Relaxed structures from a DFT study of interstitial F at the Σ5 (310)[001] symmetric tilt grain boundary in fluorite NiSi2

They can include metastable forms and reference structures, such as a clean host or a free molecule. Learned potentials proposed many of the starting structures, and made any amorphous part.

A periodic cell (1 F, 56 Ni and 112 Si atoms), relaxed in r2SCAN with the first 26 atoms held:
169
Lattice="5.3861 8.5162 0 -5.3861 8.5162 0 0 0 24.5604" pbc="T T T"
Ni -2.555 5.174 0.981
Ni 2.831 5.174 0.981
Si -3.897 9 1.099
Si 1.489 9.001 1.099
Si -1.43 9.138 1.162
Si 3.956 9.138 1.162
Ni 0.074 2.162 1.95
Ni 0.074 10.678 1.95
Ni -0.148 6.167 22.592
Ni -0.148 14.683 22.592
Si -3.992 10.443 22.722
Si 1.394 10.443 22.722
Si -1.388 10.543 22.737
Si 3.998 10.544 22.737
Si -1.474 4.523 23.595
Si -1.474 13.039 23.595
Si 1.407 4.787 23.678
Ni -2.56 8.873 23.684
Ni 2.826 8.874 23.684
Si 1.407 13.303 23.678
Ni -4.142 7.049 24.383
Si -1.248 7.027 24.362
Ni 1.244 7.049 24.383
Si 4.138 7.027 24.362
Si 0.133 2.947 24.469
Si 0.133 11.463 24.469
Si -3.947 6.649 2.026
Si 1.439 6.649 2.026
Si -1.297 6.663 2.136
Si 4.093 6.661 2.135
Si -1.284 3.993 2.623
Si 1.472 3.997 2.631
Si -1.287 12.508 2.625
Si 1.474 12.512 2.632
Ni -2.605 8.312 3.021
Ni 2.787 8.313 3.013
Ni 0.09 5.721 3.643
Ni 0.094 14.233 3.64
Si -3.968 10.015 3.685
Si -1.242 10.02 3.706
Si 1.424 10.019 3.675
Si 4.148 10.015 3.709
Ni -2.603 11.724 4.495
Ni 2.791 11.722 4.488
Si -3.974 7.411 4.582
Si -1.235 7.434 4.619
Si 1.414 7.417 4.569
Si 4.155 7.434 4.611
Si -1.263 4.878 5.312
Si 1.444 4.876 5.303
Si -1.257 13.391 5.306
Si 1.45 13.389 5.302
Ni 0.105 0.616 5.425
Ni 0.111 9.142 5.407
Si -1.263 2.314 6.19
Ni 2.778 6.559 6.24
Si -3.921 10.83 6.197
Si -1.264 10.83 6.191
Si 1.477 10.829 6.192
Ni -2.614 6.552 6.262
Ni 0.096 4.018 6.979
Ni 0.111 12.529 6.972
Si -3.954 8.261 7.104
Si -1.255 8.275 7.077
Si 1.443 8.276 7.081
Si 4.136 8.259 7.098
Si -1.255 5.678 7.916
Si 1.418 5.686 7.867
Ni -2.579 9.945 7.905
Ni 2.822 9.949 7.919
Si -1.231 14.197 7.874
Si 1.427 14.199 7.919
Si -1.211 3.159 8.673
Si 1.468 3.16 8.676
Ni 0.061 7.405 8.719
Si -1.241 11.676 8.668
Si 1.435 11.652 8.679
Ni 0.06 15.9 8.769
Ni 2.816 4.825 9.516
Ni -2.594 4.775 9.581
Si -3.958 9.093 9.589
Si 1.434 9.105 9.591
Si -1.324 9.094 9.779
Si 4.103 9.12 9.8
Ni 0.179 2.368 10.319
Si 1.523 6.579 10.288
Ni 0.103 10.847 10.288
Si -1.35 6.604 10.432
Si 4.036 6.6 10.436
Si -3.993 6.456 10.462
Si -1.619 3.411 11.24
Si 1.517 4.03 11.288
Si 1.389 12.471 11.306
Ni -2.842 8.135 11.395
Ni 2.578 8.184 11.416
Si -1.419 12.245 11.389
Si 0.21 5.878 12.117
Si 1.09 9.938 12.114
Ni 4.203 9.912 12.119
Si -4.066 10.017 12.072
Ni -1.305 9.969 12.085
Si -0.155 14.081 12.209
F -1.065 4.522 12.41
Ni 2.368 11.711 13.265
Ni -2.81 11.85 13.27
Si -3.968 7.882 13.437
Si -1.51 8.005 13.384
Si 3.902 8.004 13.41
Si 1.453 7.909 13.496
Ni -0.072 14.852 14.248
Ni -0.041 6.381 14.265
Si -1.43 10.361 14.31
Si 3.919 10.386 14.314
Si -4.1 10.372 14.411
Si 1.237 10.279 14.471
Si 1.286 4.513 14.918
Si -1.466 13.014 14.933
Si 1.284 13.011 14.925
Si -1.473 4.513 15.042
Ni -2.79 8.717 15.302
Ni 2.635 8.707 15.344
Ni -0.089 2.775 15.945
Si -4.14 7.003 16.007
Si -1.415 7.022 15.987
Si 1.258 7.009 16.034
Si 3.982 6.994 15.991
Ni -0.101 11.292 15.966
Ni -2.783 5.311 16.821
Ni 2.61 5.29 16.794
Si -4.149 9.586 16.913
Si -1.424 9.601 16.882
Si 1.245 9.587 16.934
Si 3.993 9.61 16.89
Si -1.433 3.635 17.62
Si 1.27 3.626 17.614
Si -1.443 12.143 17.623
Si 1.266 12.147 17.619
Ni -0.104 7.893 17.734
Ni -0.097 16.396 17.729
Si -1.46 6.199 18.516
Si 1.275 6.192 18.496
Si -1.458 14.701 18.501
Si 1.273 14.711 18.51
Ni -2.774 10.46 18.561
Ni 2.627 10.471 18.559
Ni -0.082 4.494 19.282
Ni -0.086 13.004 19.288
Si -4.126 8.756 19.402
Si -1.429 8.763 19.409
Si 1.263 8.763 19.403
Si 3.963 8.763 19.403
Si -1.401 2.823 20.206
Si 1.262 2.832 20.202
Ni -2.807 7.08 20.223
Ni 2.581 7.078 20.208
Si -1.408 11.335 20.203
Si 1.266 11.348 20.202
Si -1.443 5.361 20.975
Si 1.248 5.352 20.999
Si -1.444 13.876 20.975
Si 1.247 13.866 21.001
Ni -0.044 1.124 21.061
Ni -0.042 9.643 21.06
Ni -2.776 12.218 21.842
Ni 2.613 12.218 21.843
Si -1.417 7.943 21.884
Si 3.967 7.942 21.88
Si -4.079 7.909 22.091
Si 1.308 7.908 22.087

A slab (1 F, 56 Ni and 112 Si atoms), relaxed in r2SCAN with the first 26 atoms held:
169
Lattice="5.3861 8.5162 0 -5.3861 8.5162 0 0 0 37.64" pbc="T T F"
Ni -0.23 6.217 18.13
Ni -0.23 14.733 18.13
Si -4.056 10.479 18.212
Si 1.33 10.479 18.212
Si -1.439 10.577 18.234
Si 3.947 10.577 18.234
Si -1.525 4.531 19.101
Si -1.525 13.046 19.101
Si 1.354 4.805 19.171
Ni -2.628 8.946 19.198
Ni 2.758 8.946 19.198
Si 1.354 13.321 19.171
Ni -4.043 7.02 19.839
Si -1.496 6.996 19.829
Ni 1.343 7.019 19.839
Si 3.89 6.996 19.829
Si 0.082 2.97 19.974
Si 0.082 11.487 19.974
Ni -2.606 5.163 21.07
Ni 2.78 5.162 21.07
Si -3.947 8.991 21.174
Si 1.439 8.991 21.174
Si -1.452 9.127 21.224
Si 3.934 9.127 21.224
Ni 0.034 2.175 22.011
Ni 0.034 10.691 22.011
F -2.705 9.761 6.33
Si 2.524 12.595 6.565
Si 2.448 4.465 6.698
Si -3.671 10.753 7.162
Si 0.722 11.389 7.479
Si -0.895 3.211 7.625
Si -0.95 13.117 8
Si 0.713 4.939 8.148
Si 1.437 13.985 8.148
Ni -0.011 1.115 8.156
Ni -0.096 9.425 8.27
Si -4.032 7.896 8.82
Si 3.851 7.946 8.844
Si 1.407 7.849 8.874
Si -1.57 7.841 8.971
Ni -2.815 12.029 9.006
Ni 2.545 12.136 9.029
Ni -0.161 14.701 9.679
Ni -0.063 6.243 9.818
Si -1.504 10.324 9.767
Si -4.141 10.41 9.849
Si 1.231 10.4 9.775
Si 3.94 10.427 9.756
Si -1.46 4.536 10.587
Si 1.225 4.473 10.604
Si -1.458 12.98 10.571
Si 1.195 13.012 10.624
Ni 2.599 8.807 10.748
Ni -2.887 8.7 10.776
Si -4.236 7.015 11.443
Si -1.457 7.038 11.45
Si 3.932 7.06 11.385
Ni -0.121 2.796 11.527
Si 1.235 7.09 11.457
Ni -0.134 11.276 11.494
Ni -2.845 5.367 12.338
Ni 2.59 5.376 12.299
Si -1.49 9.604 12.333
Si -4.194 9.605 12.38
Si 1.223 9.619 12.36
Si 3.923 9.642 12.366
Si -1.492 3.669 13.142
Si 1.243 3.677 13.146
Si -1.478 12.174 13.14
Ni -0.139 7.923 13.181
Si 1.218 12.165 13.152
Ni -0.168 16.41 13.175
Si -1.508 6.248 14.012
Si 1.229 6.245 13.995
Si 3.879 6.232 14.022
Ni -2.815 10.498 14.04
Si 1.213 14.76 14.021
Ni 2.57 10.497 14.057
Ni -0.128 4.543 14.793
Ni -0.134 13.041 14.809
Si -4.185 8.79 14.857
Si -1.465 8.8 14.881
Si 1.205 8.799 14.873
Si 3.908 8.788 14.88
Si -1.451 2.86 15.695
Si 1.21 2.863 15.696
Ni -2.858 7.136 15.728
Ni 2.52 7.126 15.727
Si -1.458 11.364 15.703
Si 1.212 11.374 15.709
Ni -0.096 1.148 16.539
Si -1.496 5.409 16.482
Si 1.18 5.404 16.52
Si -1.501 13.919 16.485
Si 1.184 13.923 16.52
Ni -0.095 9.665 16.554
Ni -2.833 12.252 17.333
Ni 2.56 12.258 17.333
Si -1.475 7.994 17.391
Si 3.911 7.994 17.389
Si -4.135 7.94 17.601
Si 1.249 7.936 17.599
Si -4.002 6.657 22.083
Si 1.384 6.657 22.083
Si -1.303 6.674 22.177
Si 4.084 6.674 22.176
Si -1.335 3.991 22.71
Si 1.429 3.996 22.71
Si -1.335 12.508 22.71
Si 1.429 12.513 22.71
Ni -2.645 8.307 23.074
Ni 2.741 8.306 23.074
Ni 0.05 5.702 23.704
Si -4.003 10.021 23.746
Si 1.383 10.02 23.745
Ni 0.05 14.219 23.704
Si -1.295 10.025 23.769
Si 4.091 10.024 23.768
Si -4.013 7.399 24.641
Si 1.373 7.399 24.64
Ni -2.651 11.719 24.561
Ni 2.735 11.719 24.56
Si -1.278 7.412 24.668
Si 4.109 7.413 24.668
Ni 0.055 0.622 25.442
Si 1.382 4.849 25.398
Si -1.289 4.851 25.392
Ni 0.055 9.138 25.442
Si -1.289 13.367 25.393
Si 1.382 13.365 25.398
Si -1.313 2.313 26.279
Si 1.408 2.314 26.28
Ni -2.649 6.515 26.29
Ni 2.737 6.515 26.289
Si -1.313 10.829 26.28
Si 1.408 10.83 26.28
Ni 0.045 3.988 27.087
Si -3.962 8.264 27.103
Si -1.328 8.264 27.103
Si 1.424 8.264 27.103
Si 4.058 8.264 27.103
Ni 0.045 12.504 27.087
Ni -2.642 9.939 27.924
Ni 2.744 9.94 27.924
Si -1.293 5.668 27.983
Si 1.384 5.668 27.982
Si -1.293 14.184 27.982
Si 1.383 14.184 27.982
Ni 0.045 7.408 28.638
Ni 0.045 15.925 28.638
Si -1.333 3.154 28.884
Si 1.427 3.151 28.878
Si -1.333 11.67 28.884
Si 1.427 11.668 28.878
Ni -2.649 4.889 29.619
Ni 2.738 4.888 29.618
Si -3.996 9.031 29.714
Si -1.295 9.032 29.721
Si 1.39 9.031 29.714
Si 4.091 9.033 29.72
Ni 0.049 2.18 30.315
Ni 0.049 10.696 30.315
Si -1.155 6.486 30.467
Si 1.248 6.484 30.468
Si -1.157 15.002 30.467
Si 1.246 15 30.468
Ni -2.648 7.993 31.139
Ni 2.738 7.996 31.139

A slab (1 F, 56 Ni and 112 Si atoms), relaxed in r2SCAN with the first 26 atoms held:
169
Lattice="5.3861 8.5162 0 -5.3861 8.5162 0 0 0 37.64" pbc="T T F"
Ni -0.23 6.217 18.13
Ni -0.23 14.733 18.13
Si -4.056 10.479 18.212
Si 1.33 10.479 18.212
Si -1.439 10.577 18.234
Si 3.947 10.577 18.234
Si -1.525 4.531 19.101
Si -1.525 13.046 19.101
Si 1.354 4.805 19.171
Ni -2.628 8.946 19.198
Ni 2.758 8.946 19.198
Si 1.354 13.321 19.171
Ni -4.043 7.02 19.839
Si -1.496 6.996 19.829
Ni 1.343 7.019 19.839
Si 3.89 6.996 19.829
Si 0.082 2.97 19.974
Si 0.082 11.487 19.974
Ni -2.606 5.163 21.07
Ni 2.78 5.162 21.07
Si -3.947 8.991 21.174
Si 1.439 8.991 21.174
Si -1.452 9.127 21.224
Si 3.934 9.127 21.224
Ni 0.034 2.175 22.011
Ni 0.034 10.691 22.011
Si 2.554 4.21 6.508
Si 2.554 12.724 6.507
Si 1.259 2.43 7.276
Si 1.259 10.947 7.277
Si -0.974 3.22 7.651
Si -0.975 11.735 7.65
Si 0.849 4.914 8.06
Si 0.85 13.428 8.06
Ni -0.115 0.995 8.221
Ni -0.114 9.51 8.221
Si -4.033 7.878 8.911
Si -1.599 7.871 8.908
Si 1.353 7.877 8.911
Si 3.788 7.871 8.908
Ni -2.834 12.038 9.003
Ni 2.553 12.037 9.003
Ni -0.076 6.219 9.739
Ni -0.075 14.735 9.738
Si -4.157 10.373 9.834
Si -1.478 10.365 9.805
Si 1.229 10.373 9.834
Si 3.909 10.365 9.805
Si -1.467 4.524 10.548
Si -1.467 13.041 10.547
Si 1.224 4.482 10.594
Si 1.225 12.998 10.594
Ni -2.824 8.768 10.791
Ni 2.563 8.768 10.792
Si -1.449 7.043 11.4
Si 3.938 7.042 11.4
Si -4.187 7.05 11.441
Si 1.198 7.05 11.441
Ni -0.122 2.786 11.505
Ni -0.122 11.302 11.505
Ni -2.819 5.378 12.317
Ni 2.566 5.378 12.316
Si -4.18 9.617 12.386
Si -1.467 9.633 12.374
Si 1.206 9.617 12.386
Si 3.919 9.633 12.374
Si -1.484 3.671 13.129
Si 1.234 3.669 13.149
Si -1.484 12.187 13.128
Si 1.234 12.185 13.149
Ni -0.151 7.903 13.173
Ni -0.151 16.419 13.173
Si -1.508 6.242 14.02
Si 1.222 6.241 14.003
Si 3.877 6.242 14.02
Si 1.222 14.757 14.003
Ni -2.815 10.506 14.057
Ni 2.57 10.506 14.057
Ni -0.132 4.533 14.8
Ni -0.133 13.049 14.799
Si -4.182 8.795 14.866
Si -1.473 8.792 14.881
Si 1.204 8.795 14.866
Si 3.913 8.793 14.881
Si -1.455 2.858 15.702
Si 1.209 2.863 15.707
Ni -2.866 7.132 15.728
Ni 2.52 7.132 15.728
Si -1.454 11.374 15.702
Si 1.208 11.379 15.706
Ni -0.098 1.148 16.544
Si -1.499 5.408 16.483
Si 1.181 5.404 16.519
Ni -0.098 9.663 16.545
Si -1.499 13.924 16.482
Si 1.18 13.921 16.518
Ni -2.83 12.257 17.336
Ni 2.555 12.258 17.335
Si -1.476 7.992 17.392
Si 3.91 7.993 17.391
Si -4.136 7.939 17.601
Si 1.25 7.938 17.601
Si -4.002 6.658 22.089
Si 1.382 6.655 22.081
Si -1.307 6.682 22.176
Si 4.093 6.665 22.184
Si -1.339 3.987 22.711
Si 1.432 3.997 22.709
Si -1.33 12.514 22.717
Si 1.425 12.511 22.713
Ni -2.647 8.311 23.08
Ni 2.747 8.305 23.062
Ni 0.043 5.699 23.694
Si -4 10.033 23.747
Si 1.382 10.013 23.738
Ni 0.064 14.216 23.73
Si -1.3 10.034 23.765
Si 4.089 10.025 23.768
Si 1.368 7.406 24.623
Ni -2.646 11.742 24.568
Ni 2.72 11.709 24.563
Si -4.004 7.403 24.661
Si -1.282 7.406 24.677
Si 4.117 7.428 24.666
Ni 0.059 0.636 25.438
Si -1.304 4.853 25.376
Si 1.381 4.87 25.395
Ni 0.052 9.135 25.427
Si -1.286 13.385 25.432
Si 1.386 13.361 25.43
Si -1.318 2.321 26.283
Si 1.403 2.324 26.284
Ni -2.635 6.513 26.327
Ni 2.735 6.563 26.274
Si -1.312 10.819 26.264
Si 1.397 10.832 26.288
Ni 0.017 3.998 27.059
Si -3.984 8.254 27.112
Si -1.29 8.259 27.127
Si 1.453 8.339 27.09
Si 4.046 8.328 27.113
Ni 0.041 12.487 27.141
Si 1.381 5.654 27.924
Ni -2.646 9.912 27.907
Si -1.233 5.714 28.01
Ni 2.748 10.032 27.972
Si -1.338 14.2 28.007
Si 1.382 14.195 28.015
Ni 0.152 7.434 28.633
Ni 0.018 15.912 28.599
Si -1.401 11.581 28.82
Si 1.341 3.062 28.855
Si -1.334 3.282 28.932
Si 1.496 11.811 28.951
Ni 2.645 4.726 29.55
Ni -2.585 5.114 29.733
Si -3.977 8.973 29.72
Si 3.997 8.84 29.829
Si -1.292 9.002 29.754
Si 1.445 9.076 29.764
Ni -0.053 2.063 30.259
Ni 3.987 6.505 30.336
Ni 0.043 10.82 30.288
Si 1.594 6.633 30.371
Si 0.892 14.899 30.514
Si -0.793 6.446 30.552
Ni -2.65 7.545 30.854
Si -0.859 12.893 30.953
F -1.095 12.494 32.492

A slab (56 Ni and 112 Si atoms), relaxed in r2SCAN with the first 26 atoms held:
168
Lattice="5.3861 8.5162 0 -5.3861 8.5162 0 0 0 37.64" pbc="T T F"
Ni -0.23 6.217 18.13
Ni -0.23 14.733 18.13
Si -4.056 10.479 18.212
Si 1.33 10.479 18.212
Si -1.439 10.577 18.234
Si 3.947 10.577 18.234
Si -1.525 4.531 19.101
Si -1.525 13.046 19.101
Si 1.354 4.805 19.171
Ni -2.628 8.946 19.198
Ni 2.758 8.946 19.198
Si 1.354 13.321 19.171
Ni -4.043 7.02 19.839
Si -1.496 6.996 19.829
Ni 1.343 7.019 19.839
Si 3.89 6.996 19.829
Si 0.082 2.97 19.974
Si 0.082 11.487 19.974
Ni -2.606 5.163 21.07
Ni 2.78 5.162 21.07
Si -3.947 8.991 21.174
Si 1.439 8.991 21.174
Si -1.452 9.127 21.224
Si 3.934 9.127 21.224
Ni 0.034 2.175 22.011
Ni 0.034 10.691 22.011
Si 2.554 4.207 6.508
Si 2.554 12.727 6.508
Si 1.258 2.429 7.277
Si 1.26 10.948 7.277
Si -0.976 3.218 7.649
Si -0.974 11.738 7.652
Si 0.848 4.912 8.06
Si 0.85 13.432 8.061
Ni -0.115 0.993 8.222
Ni -0.115 9.512 8.221
Si -4.033 7.878 8.912
Si -1.598 7.872 8.908
Si 1.352 7.879 8.911
Si 3.787 7.871 8.909
Ni -2.834 12.038 9.003
Ni 2.553 12.039 9.004
Ni -0.075 6.219 9.738
Ni -0.075 14.736 9.74
Si -4.157 10.373 9.834
Si -1.477 10.366 9.805
Si 1.229 10.374 9.834
Si 3.908 10.365 9.805
Si -1.467 4.524 10.548
Si -1.468 13.041 10.547
Si 1.224 4.482 10.594
Si 1.225 12.999 10.595
Ni -2.823 8.769 10.792
Ni 2.562 8.769 10.792
Si -1.448 7.043 11.4
Si 3.937 7.043 11.401
Si -4.187 7.051 11.441
Si 1.198 7.051 11.441
Ni -0.122 2.786 11.505
Ni -0.122 11.303 11.505
Ni -2.819 5.379 12.317
Ni 2.566 5.379 12.316
Si -4.18 9.617 12.387
Si -1.467 9.634 12.374
Si 1.206 9.618 12.387
Si 3.919 9.633 12.374
Si -1.483 3.672 13.129
Si 1.234 3.669 13.149
Si -1.484 12.188 13.128
Si 1.234 12.185 13.149
Ni -0.151 7.904 13.173
Ni -0.151 16.42 13.174
Si -1.508 6.242 14.02
Si 1.222 6.242 14.003
Si 3.877 6.242 14.02
Si 1.222 14.758 14.004
Ni -2.815 10.506 14.057
Ni 2.571 10.507 14.057
Ni -0.132 4.534 14.8
Ni -0.133 13.05 14.799
Si -4.182 8.796 14.866
Si -1.473 8.793 14.881
Si 1.204 8.796 14.866
Si 3.913 8.793 14.881
Si -1.454 2.858 15.702
Si 1.209 2.863 15.707
Ni -2.866 7.132 15.729
Ni 2.52 7.132 15.728
Si -1.454 11.374 15.702
Si 1.209 11.38 15.706
Ni -0.098 1.148 16.544
Si -1.499 5.408 16.483
Si 1.181 5.404 16.519
Ni -0.098 9.664 16.544
Si -1.499 13.924 16.482
Si 1.181 13.921 16.519
Ni -2.83 12.258 17.335
Ni 2.556 12.258 17.335
Si -1.476 7.993 17.392
Si 3.91 7.993 17.391
Si -4.136 7.939 17.601
Si 1.25 7.938 17.601
Si -4 6.662 22.085
Si 1.384 6.655 22.082
Si -1.309 6.683 22.177
Si 4.092 6.667 22.182
Si -1.336 3.987 22.711
Si 1.432 3.995 22.711
Si -1.331 12.513 22.719
Si 1.427 12.509 22.714
Ni -2.648 8.312 23.081
Ni 2.75 8.306 23.064
Ni 0.043 5.7 23.693
Si 1.384 10.013 23.738
Ni 0.067 14.22 23.715
Si -4.004 10.031 23.752
Si -1.298 10.033 23.767
Si 4.094 10.023 23.772
Si 1.372 7.404 24.626
Ni -2.65 11.738 24.571
Ni 2.727 11.707 24.564
Si -4.006 7.405 24.661
Si -1.28 7.409 24.676
Si 4.119 7.425 24.669
Si -1.3 4.853 25.377
Si 1.38 4.868 25.396
Ni 0.056 9.135 25.428
Si -1.284 13.386 25.414
Si 1.392 13.367 25.413
Ni 0.058 0.636 25.453
Si -1.325 2.317 26.296
Si 1.409 2.321 26.294
Ni -2.632 6.515 26.325
Ni 2.738 6.556 26.276
Si -1.31 10.819 26.263
Si 1.404 10.83 26.288
Ni 0.016 3.996 27.062
Si -3.979 8.253 27.122
Si -1.282 8.258 27.13
Si 1.452 8.332 27.091
Si 4.038 8.324 27.124
Ni 0.048 12.49 27.1
Si 1.395 5.64 27.936
Ni -2.63 9.91 27.919
Si -1.239 5.707 28.011
Ni 2.735 10.027 27.992
Si -1.33 14.181 28.013
Si 1.379 14.184 28
Ni 0.158 7.423 28.637
Ni 0.012 15.903 28.602
Si -1.346 11.586 28.805
Si 1.345 3.056 28.853
Si -1.338 3.276 28.928
Si 1.445 11.792 28.949
Ni 2.669 4.705 29.554
Ni -2.599 5.092 29.729
Si -3.973 8.959 29.723
Si -1.269 9.001 29.758
Si 1.413 9.094 29.778
Si 3.995 8.81 29.85
Ni -0.058 2.049 30.249
Ni 4.017 6.458 30.379
Si 1.611 6.63 30.36
Ni 0.023 10.818 30.375
Si -0.786 6.419 30.543
Si 0.916 14.908 30.493
Ni -2.627 7.541 30.857
Si -0.853 12.818 30.998

A slab (1 F, 56 Ni and 112 Si atoms), relaxed in r2SCAN with the first 26 atoms held:
169
Lattice="5.3861 8.5162 0 -5.3861 8.5162 0 0 0 37.64" pbc="T T F"
Ni -0.23 6.217 18.13
Ni -0.23 14.733 18.13
Si -4.056 10.479 18.212
Si 1.33 10.479 18.212
Si -1.439 10.577 18.234
Si 3.947 10.577 18.234
Si -1.525 4.531 19.101
Si -1.525 13.046 19.101
Si 1.354 4.805 19.171
Ni -2.628 8.946 19.198
Ni 2.758 8.946 19.198
Si 1.354 13.321 19.171
Ni -4.043 7.02 19.839
Si -1.496 6.996 19.829
Ni 1.343 7.019 19.839
Si 3.89 6.996 19.829
Si 0.082 2.97 19.974
Si 0.082 11.487 19.974
Ni -2.606 5.163 21.07
Ni 2.78 5.162 21.07
Si -3.947 8.991 21.174
Si 1.439 8.991 21.174
Si -1.452 9.127 21.224
Si 3.934 9.127 21.224
Ni 0.034 2.175 22.011
Ni 0.034 10.691 22.011
F -0.028 5.859 6.505
Si 2.5 12.702 6.473
Si 2.589 4.256 6.558
Si 1.204 2.572 7.32
Si 1.223 10.925 7.263
Si -1.084 3.107 7.603
Si -0.986 11.757 7.675
Si 0.621 5.083 7.787
Si 0.835 13.43 8.064
Ni -0.123 1.028 8.212
Ni -0.116 9.473 8.219
Si -1.593 7.843 8.911
Si 1.351 7.838 8.901
Si -4.03 7.903 8.902
Si 3.788 7.879 8.903
Ni -2.8 12.028 9.05
Ni 2.514 12.036 9.001
Ni -0.058 6.163 9.727
Ni -0.076 14.762 9.735
Si -1.464 10.348 9.807
Si -4.15 10.393 9.827
Si 1.211 10.361 9.832
Si 3.887 10.373 9.805
Si -1.47 4.508 10.534
Si 1.24 4.477 10.597
Si 1.211 13.011 10.591
Si -1.466 13.06 10.56
Ni -2.818 8.768 10.793
Ni 2.55 8.763 10.781
Si -1.431 7.031 11.392
Si 1.194 7.035 11.44
Si 3.935 7.048 11.402
Si -4.187 7.059 11.439
Ni -0.136 2.773 11.502
Ni -0.118 11.308 11.51
Ni -2.819 5.38 12.307
Ni 2.576 5.39 12.344
Si -4.182 9.615 12.384
Si -1.468 9.639 12.373
Si 1.207 9.619 12.385
Si 3.911 9.622 12.373
Si -1.486 3.672 13.125
Si 1.231 3.675 13.13
Si -1.482 12.191 13.132
Si 1.239 12.187 13.149
Ni -0.15 7.91 13.173
Ni -0.151 16.418 13.177
Si -1.506 6.245 14.01
Si 1.223 6.25 14.01
Si 3.882 6.244 14.035
Si 1.222 14.756 14
Ni -2.82 10.512 14.053
Ni 2.572 10.506 14.058
Ni -0.133 4.537 14.791
Ni -0.126 13.046 14.803
Si -4.181 8.798 14.865
Si -1.475 8.797 14.878
Si 1.204 8.797 14.867
Si 3.914 8.794 14.883
Si -1.452 2.86 15.699
Si 1.208 2.867 15.703
Ni -2.864 7.132 15.723
Ni 2.521 7.138 15.738
Si -1.456 11.375 15.701
Si 1.211 11.377 15.708
Ni -0.096 1.149 16.545
Si -1.499 5.409 16.479
Si 1.181 5.405 16.517
Ni -0.1 9.664 16.545
Si -1.499 13.924 16.483
Si 1.185 13.921 16.52
Ni -2.831 12.258 17.336
Ni 2.559 12.257 17.336
Si -1.475 7.992 17.389
Si 3.913 7.996 17.395
Si -4.136 7.938 17.599
Si 1.249 7.939 17.603
Si -4.003 6.657 22.083
Si 1.384 6.656 22.082
Si -1.303 6.675 22.177
Si 4.083 6.675 22.176
Si -1.335 3.992 22.709
Si 1.429 3.997 22.71
Si -1.335 12.508 22.71
Si 1.429 12.513 22.71
Ni -2.645 8.307 23.074
Ni 2.741 8.307 23.074
Ni 0.05 5.703 23.704
Si -4.003 10.021 23.746
Si 1.383 10.021 23.745
Ni 0.05 14.219 23.704
Si -1.296 10.025 23.768
Si 4.091 10.025 23.768
Si -4.013 7.4 24.64
Si 1.373 7.4 24.64
Ni -2.651 11.72 24.561
Ni 2.735 11.719 24.56
Si -1.278 7.413 24.668
Si 4.108 7.413 24.668
Ni 0.054 0.623 25.442
Si 1.382 4.85 25.398
Si -1.289 4.851 25.392
Ni 0.055 9.139 25.442
Si -1.289 13.368 25.392
Si 1.382 13.366 25.397
Si -1.313 2.314 26.279
Si 1.408 2.314 26.28
Ni -2.649 6.516 26.289
Ni 2.737 6.516 26.289
Si -1.313 10.83 26.279
Si 1.408 10.83 26.279
Ni 0.044 3.988 27.086
Si -3.962 8.264 27.103
Si -1.328 8.265 27.103
Si 1.424 8.264 27.103
Si 4.057 8.265 27.103
Ni 0.045 12.504 27.086
Ni -2.642 9.94 27.924
Ni 2.744 9.941 27.924
Si -1.293 5.669 27.982
Si 1.383 5.668 27.982
Si -1.293 14.185 27.982
Si 1.383 14.184 27.982
Ni 0.045 7.409 28.637
Ni 0.045 15.925 28.637
Si -1.333 3.155 28.884
Si 1.426 3.152 28.878
Si -1.333 11.671 28.884
Si 1.426 11.668 28.878
Ni -2.649 4.89 29.619
Ni 2.737 4.889 29.618
Si -3.996 9.031 29.714
Si -1.296 9.033 29.721
Si 1.39 9.032 29.714
Si 4.091 9.033 29.72
Ni 0.049 2.18 30.315
Ni 0.049 10.696 30.315
Si -1.155 6.486 30.467
Si 1.248 6.484 30.468
Si -1.157 15.003 30.467
Si 1.246 15 30.468
Ni -2.648 7.993 31.138
Ni 2.738 7.995 31.139
